Relaxed structures from a DFT study of Si(CH3)3(OC(CF3)(CHC(CF3)(O))) adsorbed on Ru(0001)

They can include metastable forms and reference structures, such as a clean host or a free molecule. Learned potentials proposed many of the starting structures, and made any amorphous part.

A slab (C8F6H10O2Ru100Si), relaxed in rev-vdW-DF2 with the first 50 atoms held:
127
Lattice="13.5531 0 0 -6.7765 11.7373 0 0 0 25" pbc="T T F"
Ru 0 1.565 6
Ru 2.711 1.565 6
Ru 5.421 1.565 6
Ru 8.132 1.565 6
Ru 10.842 1.565 6
Ru -1.355 3.912 6
Ru 1.355 3.912 6
Ru 4.066 3.912 6
Ru 6.777 3.912 6
Ru 9.487 3.912 6
Ru -2.711 6.26 6
Ru 0 6.26 6
Ru 2.711 6.26 6
Ru 5.421 6.26 6
Ru 8.132 6.26 6
Ru -4.066 8.607 6
Ru -1.355 8.607 6
Ru 1.355 8.607 6
Ru 4.066 8.607 6
Ru 6.776 8.607 6
Ru -5.421 10.955 6
Ru -2.711 10.955 6
Ru 0 10.955 6
Ru 2.711 10.955 6
Ru 5.421 10.955 6
Ru 1.355 0.782 8.138
Ru 4.066 0.782 8.138
Ru 6.777 0.782 8.138
Ru 9.487 0.782 8.138
Ru 12.198 0.782 8.138
Ru 0 3.13 8.138
Ru 2.711 3.13 8.138
Ru 5.421 3.13 8.138
Ru 8.132 3.13 8.138
Ru 10.843 3.13 8.138
Ru -1.355 5.477 8.138
Ru 1.355 5.477 8.138
Ru 4.066 5.477 8.138
Ru 6.777 5.477 8.138
Ru 9.487 5.477 8.138
Ru -2.711 7.825 8.138
Ru 0 7.825 8.138
Ru 2.711 7.825 8.138
Ru 5.421 7.825 8.138
Ru 8.132 7.825 8.138
Ru -4.066 10.172 8.138
Ru -1.355 10.172 8.138
Ru 1.355 10.172 8.138
Ru 4.066 10.172 8.138
Ru 6.777 10.172 8.138
Ru 8.127 1.55 10.245
Ru -0.002 1.566 10.271
Ru 2.713 1.568 10.275
Ru 5.426 1.561 10.264
Ru 10.841 1.568 10.276
Ru -1.354 3.913 10.282
Ru 1.352 3.911 10.282
Ru 4.068 3.908 10.287
Ru 6.769 3.908 10.252
Ru 9.488 3.908 10.275
Ru -2.711 6.257 10.295
Ru 0.001 6.255 10.283
Ru 2.716 6.254 10.293
Ru 5.407 6.261 10.289
Ru 8.139 6.268 10.26
Ru -4.061 8.608 10.275
Ru -1.358 8.607 10.274
Ru 1.358 8.603 10.278
Ru 4.062 8.613 10.28
Ru 6.775 8.614 10.277
Ru -0.003 10.945 10.28
Ru -5.426 10.958 10.274
Ru -2.712 10.957 10.277
Ru 2.718 10.953 10.28
Ru 5.421 10.958 10.268
Ru 6.778 0.735 12.322
Ru 1.348 0.779 12.334
Ru 4.062 0.755 12.332
Ru 9.49 0.771 12.333
Ru 12.196 0.786 12.343
Ru -0.01 3.127 12.342
Ru 2.672 3.12 12.341
Ru 8.143 3.125 12.345
Ru 10.868 3.114 12.338
Ru -1.34 5.479 12.341
Ru 1.341 5.485 12.343
Ru 6.847 5.515 12.307
Ru -2.704 7.835 12.344
Ru 0.002 7.824 12.341
Ru 2.677 7.837 12.336
Ru 8.165 7.881 12.319
Ru -4.064 10.183 12.339
Ru -1.357 10.168 12.34
Ru 1.361 10.167 12.338
Ru 4.053 10.198 12.338
Ru 6.79 10.198 12.333
Ru 5.405 3.107 12.441
Ru 4.073 5.468 12.378
Ru 9.445 5.507 12.382
Ru 5.418 7.86 12.362
O 7.899 5.186 14.155
H 4.665 8.011 14.3
C 7.856 3.812 14.355
C 6.558 3.13 14.468
C 5.199 3.637 14.498
O 4.877 5.014 14.567
H 6.443 7.53 14.61
H 6.65 2.119 14.879
F 2.918 3.106 15.001
F 10.138 3.787 15.118
C 5.446 7.704 15.057
F 4.397 1.501 15.255
C 4.218 2.837 15.34
C 8.88 3.35 15.392
F 8.931 1.998 15.498
H 2.437 6.474 15.603
H 5.534 8.575 15.725
Si 4.868 6.134 15.892
C 3.101 6.275 16.461
F 8.582 3.824 16.636
F 4.312 3.154 16.666
H 7.117 5.745 16.829
H 2.751 5.36 16.959
C 6.091 5.678 17.214
H 2.995 7.112 17.169
H 5.94 4.681 17.645
H 5.987 6.415 18.027

A slab (C8F6H10O2Ru100Si), relaxed in rev-vdW-DF2 with the first 50 atoms held:
127
Lattice="13.5531 0 0 -6.7765 11.7373 0 0 0 25" pbc="T T F"
Ru 0 1.565 6
Ru 2.711 1.565 6
Ru 5.421 1.565 6
Ru 8.132 1.565 6
Ru 10.842 1.565 6
Ru -1.355 3.912 6
Ru 1.355 3.912 6
Ru 4.066 3.912 6
Ru 6.777 3.912 6
Ru 9.487 3.912 6
Ru -2.711 6.26 6
Ru 0 6.26 6
Ru 2.711 6.26 6
Ru 5.421 6.26 6
Ru 8.132 6.26 6
Ru -4.066 8.607 6
Ru -1.355 8.607 6
Ru 1.355 8.607 6
Ru 4.066 8.607 6
Ru 6.776 8.607 6
Ru -5.421 10.955 6
Ru -2.711 10.955 6
Ru 0 10.955 6
Ru 2.711 10.955 6
Ru 5.421 10.955 6
Ru 1.355 0.782 8.138
Ru 4.066 0.782 8.138
Ru 6.777 0.782 8.138
Ru 9.487 0.782 8.138
Ru 12.198 0.782 8.138
Ru 0 3.13 8.138
Ru 2.711 3.13 8.138
Ru 5.421 3.13 8.138
Ru 8.132 3.13 8.138
Ru 10.843 3.13 8.138
Ru -1.355 5.477 8.138
Ru 1.355 5.477 8.138
Ru 4.066 5.477 8.138
Ru 6.777 5.477 8.138
Ru 9.487 5.477 8.138
Ru -2.711 7.825 8.138
Ru 0 7.825 8.138
Ru 2.711 7.825 8.138
Ru 5.421 7.825 8.138
Ru 8.132 7.825 8.138
Ru -4.066 10.172 8.138
Ru -1.355 10.172 8.138
Ru 1.355 10.172 8.138
Ru 4.066 10.172 8.138
Ru 6.777 10.172 8.138
Ru 2.694 6.249 10.249
Ru -0.004 1.563 10.274
Ru 2.712 1.57 10.277
Ru 5.427 1.562 10.282
Ru 8.136 1.568 10.28
Ru 10.842 1.567 10.273
Ru -1.358 3.91 10.272
Ru 1.356 3.91 10.27
Ru 4.066 3.914 10.279
Ru 6.78 3.921 10.294
Ru 9.488 3.914 10.278
Ru -2.717 6.259 10.27
Ru -0.003 6.26 10.271
Ru 5.419 6.254 10.276
Ru 8.13 6.252 10.299
Ru -4.057 8.611 10.277
Ru -1.355 8.605 10.278
Ru 1.354 8.615 10.269
Ru 4.057 8.604 10.254
Ru 6.792 8.609 10.271
Ru -5.418 10.96 10.27
Ru -2.71 10.958 10.277
Ru -0.002 10.961 10.281
Ru 2.716 10.958 10.291
Ru 5.412 10.959 10.285
Ru 1.359 0.789 12.341
Ru 4.067 0.774 12.335
Ru 6.79 0.775 12.341
Ru 9.492 0.795 12.344
Ru 12.201 0.792 12.342
Ru -0.002 3.124 12.336
Ru 2.688 3.113 12.336
Ru 5.432 3.095 12.335
Ru 8.146 3.118 12.342
Ru 10.848 3.133 12.345
Ru 9.518 5.447 12.338
Ru -1.36 5.476 12.337
Ru 1.306 5.462 12.326
Ru -2.681 7.829 12.332
Ru -0.01 7.819 12.335
Ru 5.408 7.889 12.296
Ru -4.05 10.196 12.332
Ru -1.352 10.173 12.34
Ru 1.328 10.194 12.335
Ru 6.813 10.222 12.314
Ru 4.071 5.444 12.43
Ru 6.77 5.489 12.381
Ru 2.678 7.803 12.367
Ru 8.169 7.844 12.364
Ru 4.089 10.144 12.382
O 4.674 8.692 14.141
H 8.732 7.244 14.286
C 3.5 7.978 14.349
C 4.654 5.572 14.475
C 3.544 6.513 14.463
O 6.015 5.964 14.553
H 7.434 8.553 14.597
H 2.627 6.101 14.894
F 5.3 3.327 15.008
C 8.08 7.771 15.044
F 2.351 9.946 15.122
F 3.179 3.84 15.258
C 4.433 4.335 15.334
C 2.603 8.64 15.397
F 1.409 8.01 15.526
H 8.494 4.551 15.579
H -4.759 8.282 15.708
Si 7 6.495 15.88
C 7.991 5.023 16.439
F 3.185 8.623 16.631
F 4.665 4.589 16.658
H 5.569 8.267 16.83
H 7.366 4.263 16.928
H 8.769 5.337 17.152
C 6.016 7.339 17.211
H 5.226 6.722 17.655
H 6.721 7.612 18.014

A slab (C8F6H10O2Ru100Si), relaxed in rev-vdW-DF2 with the first 50 atoms held:
127
Lattice="13.5531 0 0 -6.7765 11.7373 0 0 0 25" pbc="T T F"
Ru 0 1.565 6
Ru 2.711 1.565 6
Ru 5.421 1.565 6
Ru 8.132 1.565 6
Ru 10.842 1.565 6
Ru -1.355 3.912 6
Ru 1.355 3.912 6
Ru 4.066 3.912 6
Ru 6.777 3.912 6
Ru 9.487 3.912 6
Ru -2.711 6.26 6
Ru 0 6.26 6
Ru 2.711 6.26 6
Ru 5.421 6.26 6
Ru 8.132 6.26 6
Ru -4.066 8.607 6
Ru -1.355 8.607 6
Ru 1.355 8.607 6
Ru 4.066 8.607 6
Ru 6.776 8.607 6
Ru -5.421 10.955 6
Ru -2.711 10.955 6
Ru 0 10.955 6
Ru 2.711 10.955 6
Ru 5.421 10.955 6
Ru 1.355 0.782 8.138
Ru 4.066 0.782 8.138
Ru 6.777 0.782 8.138
Ru 9.487 0.782 8.138
Ru 12.198 0.782 8.138
Ru 0 3.13 8.138
Ru 2.711 3.13 8.138
Ru 5.421 3.13 8.138
Ru 8.132 3.13 8.138
Ru 10.843 3.13 8.138
Ru -1.355 5.477 8.138
Ru 1.355 5.477 8.138
Ru 4.066 5.477 8.138
Ru 6.777 5.477 8.138
Ru 9.487 5.477 8.138
Ru -2.711 7.825 8.138
Ru 0 7.825 8.138
Ru 2.711 7.825 8.138
Ru 5.421 7.825 8.138
Ru 8.132 7.825 8.138
Ru -4.066 10.172 8.138
Ru -1.355 10.172 8.138
Ru 1.355 10.172 8.138
Ru 4.066 10.172 8.138
Ru 6.777 10.172 8.138
Ru 0.004 1.559 10.281
Ru 2.715 1.566 10.284
Ru 5.419 1.567 10.268
Ru 8.127 1.565 10.273
Ru 10.842 1.563 10.275
Ru -1.35 3.905 10.27
Ru 1.353 3.915 10.26
Ru 4.061 3.915 10.273
Ru 6.773 3.912 10.268
Ru 9.486 3.91 10.272
Ru -2.716 6.265 10.278
Ru -0.003 6.253 10.267
Ru 2.7 6.252 10.277
Ru 5.419 6.259 10.28
Ru 8.122 6.263 10.275
Ru -4.056 8.606 10.282
Ru -1.367 8.601 10.309
Ru 1.366 8.615 10.262
Ru 4.075 8.609 10.28
Ru 6.781 8.606 10.279
Ru -5.417 10.951 10.28
Ru -2.714 10.959 10.287
Ru -0.003 10.961 10.271
Ru 2.715 10.957 10.273
Ru 5.423 10.957 10.27
Ru 1.365 0.77 12.342
Ru 4.054 0.811 12.341
Ru 6.787 0.806 12.329
Ru 9.486 0.783 12.337
Ru 12.203 0.782 12.339
Ru 0.006 3.088 12.327
Ru 2.71 3.13 12.338
Ru 5.42 3.131 12.341
Ru 8.117 3.115 12.328
Ru 10.832 3.083 12.329
Ru 4.074 5.472 12.337
Ru 6.748 5.474 12.334
Ru 9.431 5.459 12.325
Ru 5.441 7.824 12.34
Ru 8.114 7.836 12.334
Ru 0.063 7.867 12.327
Ru 2.753 7.856 12.323
Ru -4.083 10.18 12.34
Ru 1.401 10.207 12.312
Ru 4.075 10.176 12.339
Ru 6.781 10.173 12.339
Ru -1.387 5.397 12.419
Ru 1.332 5.538 12.413
Ru -2.688 7.782 12.417
Ru -1.358 10.21 12.367
C 0.736 6.132 14.433
O -2.234 7.278 14.394
H -1.608 9.608 14.406
C -0.554 5.413 14.492
C -1.891 5.974 14.474
O 0.553 7.563 14.486
H -0.13 10.74 14.489
F 9.355 5.421 14.836
H -0.491 4.406 14.915
C -0.792 10.046 15.042
F 10.82 3.834 15.247
C -2.916 5.179 15.282
F 2.968 6.27 15.3
F 1.945 4.33 15.419
C 1.763 5.67 15.462
H 2.428 9.625 15.567
Si 0.173 8.633 15.816
H -1.313 10.649 15.805
C 1.827 9.252 16.413
F -2.91 5.541 16.584
F 1.384 5.955 16.752
H -1.94 7.92 16.88
H 2.406 8.47 16.925
H 1.683 10.087 17.118
C -0.882 7.91 17.172
H -0.611 6.897 17.484
H -0.762 8.569 18.049
